Relaxed structures: Fm-3m Ar(111) on Fm-3m CaTe(100)

5 cells of Ar(111) on 3 of CaTe(100), with [1-21] along [001]; the film is strained by +4.2% and +0.3% in the plane and −1.8% along its normal. The learned potential PET-MAD placed the film on the substrate, for up to three pairs of terminations. DFT then relaxed up to 6 Å on each side of the interface, with the rest of the substrate held and the rest of the film rigid, and the same atoms of each slab alone.

The interface (Ar35Ca18Te18), relaxed in r2SCAN+rVV10:
71
Lattice="4.497 4.497 0 -8.994 4.497 0 0 0 51.2" pbc="T T F"
Te -8.991 4.496 6.621
Te -4.494 4.496 6.621
Te 0.003 4.496 6.621
Ca -2.244 2.248 6.786
Ca -6.741 6.745 6.786
Ca -2.244 6.745 6.786
Ca -8.987 4.5 9.826
Ca -4.49 4.5 9.826
Ca 0.007 4.5 9.826
Te -2.246 2.25 9.878
Te -6.743 6.747 9.878
Te -2.246 6.747 9.878
Te 0 0 13.032
Ca -2.248 2.249 13.032
Ca 2.248 2.249 13.032
Te -4.497 4.497 13.032
Te 0 4.497 13.032
Ca -2.248 6.746 13.032
Ca 0 0 16.212
Te -2.248 2.249 16.212
Te 2.248 2.249 16.212
Ca -4.497 4.497 16.212
Ca 0 4.497 16.212
Te -2.248 6.746 16.212
Ca -2.258 2.24 19.424
Ca 2.238 2.238 19.423
Te -4.506 4.489 19.363
Te -0.009 4.488 19.363
Te 4.487 4.487 19.363
Ca -2.258 6.737 19.424
Ca -4.509 4.486 22.457
Ca -0.012 4.486 22.457
Ca 4.482 4.483 22.457
Te -2.261 2.238 22.643
Te 2.232 2.233 22.64
Te -2.26 6.734 22.644
Ar -0.305 2.349 26.422
Ar -6.648 4.195 26.426
Ar -3.06 4.994 26.445
Ar 0.499 5.938 26.432
Ar 3.284 3.298 26.504
Ar -2.44 2.926 29.431
Ar 1.146 3.852 29.443
Ar -5.134 5.636 29.438
Ar -1.557 6.544 29.429
Ar -8.726 4.758 29.453
Ar -0.726 1.964 32.463
Ar -7.021 3.763 32.463
Ar -3.424 4.662 32.463
Ar 0.174 5.561 32.463
Ar -6.122 7.36 32.463
Ar -2.824 2.563 35.398
Ar 0.773 3.463 35.398
Ar -5.522 5.262 35.398
Ar -1.925 6.161 35.398
Ar -4.623 8.859 35.398
Ar -4.923 3.163 38.333
Ar -1.325 4.062 38.333
Ar 2.272 4.962 38.333
Ar -7.621 5.861 38.333
Ar -4.024 6.761 38.333
Ar -0.691 2.006 41.424
Ar 2.906 2.905 41.424
Ar -6.987 3.805 41.424
Ar -3.389 4.704 41.424
Ar 0.208 5.603 41.424
Ar -2.787 2.608 44.467
Ar 0.811 3.508 44.467
Ar -5.485 5.306 44.467
Ar -1.887 6.206 44.467
Ar -4.585 8.904 44.467

The strained slab of Fm-3m Ar(111) alone (Ar35), relaxed in r2SCAN+rVV10:
35
Lattice="4.497 4.497 0 -8.994 4.497 0 0 0 32" pbc="T T F"
Ar -0.774 1.907 6.967
Ar -7.073 3.717 6.965
Ar -3.483 4.614 6.964
Ar 0.118 5.511 6.975
Ar -6.159 7.318 6.96
Ar -2.878 2.494 9.997
Ar 0.711 3.395 9.999
Ar -5.588 5.193 9.995
Ar -1.993 6.093 9.992
Ar -4.681 8.798 10.003
Ar -0.846 1.83 13.036
Ar -7.142 3.629 13.036
Ar -3.544 4.529 13.036
Ar 0.054 5.428 13.036
Ar -6.242 7.227 13.036
Ar -2.945 2.43 15.971
Ar 0.653 3.329 15.971
Ar -5.643 5.128 15.971
Ar -2.045 6.028 15.971
Ar -4.743 8.726 15.971
Ar -5.043 3.03 18.906
Ar -1.446 3.929 18.906
Ar 2.152 4.828 18.906
Ar -7.741 5.728 18.906
Ar -4.144 6.627 18.906
Ar -0.811 1.872 21.997
Ar -7.107 3.671 21.997
Ar -3.51 4.571 21.997
Ar 0.088 5.47 21.997
Ar -6.208 7.269 21.997
Ar -2.907 2.475 25.04
Ar 0.691 3.374 25.04
Ar -5.605 5.173 25.04
Ar -2.007 6.072 25.04
Ar -4.705 8.771 25.04
